Relaxed structures: Fm-3m HoTe(100) on Imma Zn2SnO4(001) [spinel (100)]

2 cells of HoTe(100) on 1 of Zn2SnO4(001), with [010] along [100]; the film is strained by +2.4% and −1.7% in the plane and +0.2% along its normal. The learned potential PET-MAD placed the film on the substrate, for up to three pairs of terminations. DFT then relaxed up to 6 Å on each side of the interface, with the rest of the substrate held and the rest of the film rigid, and the same atoms of each slab alone.

The interface (8 Ho, 48 O, 12 Sn, 8 Te and 24 Zn atoms), relaxed in r2SCAN+rVV10:
100
Lattice="5.9844 0 0 0 6.236 0 0 0 50.4" pbc="T T F"
Zn 2.978 4.676 6.691
O 5.98 0.123 6.94
O 5.983 2.992 6.941
O 2.989 0.202 7.13
Zn 1.309 1.557 7.083
Zn 4.669 1.558 7.077
O 2.989 2.913 7.128
Zn 5.981 4.676 7.806
Sn 2.992 0.018 9.24
O 1.607 1.558 9.242
O 4.376 1.558 9.243
Sn 2.992 3.098 9.239
O 1.63 4.675 9.166
O 4.353 4.677 9.169
Zn 0.001 1.558 10.44
O 2.992 3.232 11.272
O 2.992 6.123 11.273
Zn 1.496 4.677 11.367
Zn 4.488 4.677 11.367
O 0 3.224 11.494
O 0 6.13 11.494
Zn 2.992 1.559 12.31
Sn 0 0 13.532
O 1.399 1.559 13.537
O 4.585 1.559 13.537
Sn 0 3.118 13.532
O 1.399 4.677 13.526
O 4.585 4.677 13.526
Zn 2.992 4.677 14.754
O 0 0.106 15.57
O 0 3.013 15.57
Zn 1.496 1.559 15.697
Zn 4.488 1.559 15.697
O 2.992 0.106 15.823
O 2.992 3.013 15.823
Zn 0 4.677 16.64
Sn 2.992 0 17.861
O 1.593 1.559 17.856
O 4.391 1.559 17.856
Sn 2.992 3.118 17.861
O 1.593 4.677 17.867
O 4.391 4.677 17.867
Zn 0 1.559 19.083
O 2.992 3.224 19.899
O 2.992 6.13 19.899
Zn 1.496 4.677 20.026
Zn 4.488 4.677 20.026
O 0 3.224 20.153
O 0 6.13 20.153
Zn 2.992 1.559 20.969
Sn 0 0 22.191
O 1.399 1.559 22.197
O 4.585 1.559 22.197
Sn 0 3.118 22.191
O 1.399 4.677 22.186
O 4.585 4.677 22.186
Zn 2.992 4.677 23.413
O 0 0.106 24.229
O 0 3.013 24.229
Zn 1.496 1.559 24.356
Zn 4.488 1.559 24.356
O 2.992 0.106 24.483
O 2.992 3.013 24.483
Zn 0 4.677 25.299
O 1.601 1.54 26.534
O 4.385 1.54 26.534
Sn 2.993 3.124 26.524
O 1.584 4.688 26.545
O 4.401 4.688 26.545
Sn 2.993 6.223 26.497
Zn 0 1.469 27.739
O 2.993 3.256 28.548
O 2.993 6.104 28.543
O 0.001 3.219 28.668
Zn 1.477 4.727 28.716
Zn 4.509 4.727 28.716
O 0.001 6.191 29.097
Zn 2.994 1.522 29.486
Sn 0.002 2.966 30.64
O 1.611 1.784 30.927
O 4.377 1.784 30.927
O 1.419 4.472 30.859
O 4.569 4.472 30.86
Sn 0.002 6.116 31.216
Ho 2.994 3.319 31.934
Te 2.998 6.17 33.844
Te 0.006 3.139 33.875
Ho 0.006 0.027 34.293
Ho 3 6.18 36.834
Ho 0.008 3.068 36.88
Te 3 3.062 37.205
Te 0.008 6.185 37.297
Te 0.008 3.062 39.955
Te 3 6.18 39.955
Ho 3.001 3.06 40.492
Ho 0.009 6.178 40.492
Ho 0.005 3.067 42.908
Ho 2.997 6.185 42.908
Te 2.997 3.067 43.596
Te 0.005 6.185 43.596

The strained slab of Fm-3m HoTe(100) alone (8 Ho and 8 Te atoms), relaxed in r2SCAN+rVV10:
16
Lattice="5.9844 0 0 0 6.236 0 0 0 23.04" pbc="T T F"
Te 0.008 3.058 6.521
Te 3 6.176 6.521
Ho 3 3.058 7.265
Ho 0.008 6.176 7.265
Ho 0.009 3.057 9.608
Ho 3.001 6.175 9.608
Te 3.001 3.057 10.248
Te 0.009 6.175 10.248
Te 0.012 3.057 12.888
Te 3.004 6.175 12.888
Ho 3.004 3.055 13.425
Ho 0.012 6.173 13.425
Ho 0.008 3.062 15.841
Ho 3.001 6.18 15.841
Te 3 3.062 16.529
Te 0.008 6.18 16.529

The interface (8 Ho, 48 O, 12 Sn, 8 Te and 24 Zn atoms), relaxed in r2SCAN+rVV10:
100
Lattice="5.9844 0 0 0 6.236 0 0 0 50.4" pbc="T T F"
O 1.336 4.676 6.804
O 4.644 4.676 6.801
O 1.316 1.557 6.867
O 4.663 1.557 6.865
Sn 5.982 3.121 7.013
Sn 5.983 6.23 7.013
Zn 2.992 4.674 7.981
O 5.979 0.104 9.019
Zn 1.52 1.557 9.012
Zn 4.455 1.558 9.008
O 5.981 3.012 9.02
O 2.989 0.082 9.134
O 2.988 3.032 9.135
Zn -0.001 4.676 10.046
O 1.601 1.558 11.18
O 4.383 1.558 11.181
Sn 2.993 3.117 11.185
O 1.602 4.675 11.226
O 4.38 4.677 11.225
Sn 2.992 6.235 11.185
Zn 0 1.559 12.409
O 2.992 3.224 13.225
O 2.992 6.13 13.225
Zn 1.496 4.677 13.352
Zn 4.488 4.677 13.352
O 0 3.224 13.479
O 0 6.13 13.479
Zn 2.992 1.559 14.295
Sn 0 0 15.517
O 1.399 1.559 15.523
O 4.585 1.559 15.523
Sn 0 3.118 15.517
O 1.399 4.677 15.511
O 4.585 4.677 15.511
Zn 2.992 4.677 16.739
O 0 0.106 17.555
O 0 3.013 17.555
Zn 1.496 1.559 17.682
Zn 4.488 1.559 17.682
O 2.992 0.106 17.809
O 2.992 3.013 17.809
Zn 0 4.677 18.625
Sn 2.992 0 19.847
O 1.593 1.559 19.841
O 4.391 1.559 19.841
Sn 2.992 3.118 19.847
O 1.593 4.677 19.852
O 4.391 4.677 19.852
Zn 0 1.559 21.069
O 2.992 3.224 21.885
O 2.992 6.13 21.885
Zn 1.496 4.677 22.012
Zn 4.488 4.677 22.012
O 0 3.224 22.139
O 0 6.13 22.139
Zn 2.992 1.559 22.955
Sn 0 0 24.177
O 1.399 1.559 24.182
O 4.585 1.559 24.182
Sn 0 3.118 24.177
O 1.399 4.677 24.171
O 4.585 4.677 24.171
Zn 2.992 4.677 25.398
O 0.011 0.115 26.227
O 0.013 2.989 26.232
Zn 1.514 1.521 26.3
Zn 4.499 1.549 26.337
O 2.998 0.097 26.53
O 2.97 2.988 26.466
Zn 0.037 4.675 27.234
Sn 2.943 3.126 28.467
O 4.434 4.646 28.479
O 4.394 1.568 28.584
O 1.562 4.707 28.59
Sn 3.043 6.22 28.567
O 1.605 1.528 28.682
Zn 5.948 1.418 29.847
Zn 4.849 4.261 30.437
O 3.111 3.368 30.47
O 2.952 6.098 30.645
Zn 1.449 4.791 30.747
O 5.667 6.011 30.965
O 0.318 3.12 31.192
Zn 2.388 1.78 31.355
Ho 4.144 0.022 32.57
Ho 0.908 2.829 33.368
Te 3.963 3.152 33.874
Te 1.079 5.958 33.906
Te 1.032 2.879 36.905
Ho 4.026 2.954 36.894
Ho 1.05 5.984 36.902
Te 4.042 6.059 37.067
Te 4.039 2.922 39.856
Te 1.047 6.04 39.856
Ho 1.047 2.921 40.394
Ho 4.04 6.039 40.394
Ho 4.036 2.927 42.809
Ho 1.043 6.045 42.809
Te 1.043 2.928 43.498
Te 4.035 6.046 43.498
